Relaxed crystal structures

HgCd3Se4 (P-4m2), relaxed in r2SCAN+rVV10:
{"group": "P-4m2", "cell": {"a": 4.325, "c": 12.208}, "sites": [["Hg", "1a", 0, 0, 0], ["Cd", "1d", 0, 0, 0.5], ["Cd", "2f", 0.5, 0.5, 0.251], ["Se", "2g", 0, 0.5, 0.127], ["Se", "2g", 0, 0.5, 0.6245]]}

HgCd3Se4 (P-4m2), relaxed in PBEsol:
{"group": "P-4m2", "cell": {"a": 4.312, "c": 12.177}, "sites": [["Hg", "1a", 0, 0, 0], ["Cd", "1d", 0, 0, 0.5], ["Cd", "2f", 0.5, 0.5, 0.2512], ["Se", "2g", 0, 0.5, 0.127], ["Se", "2g", 0, 0.5, 0.6244]]}
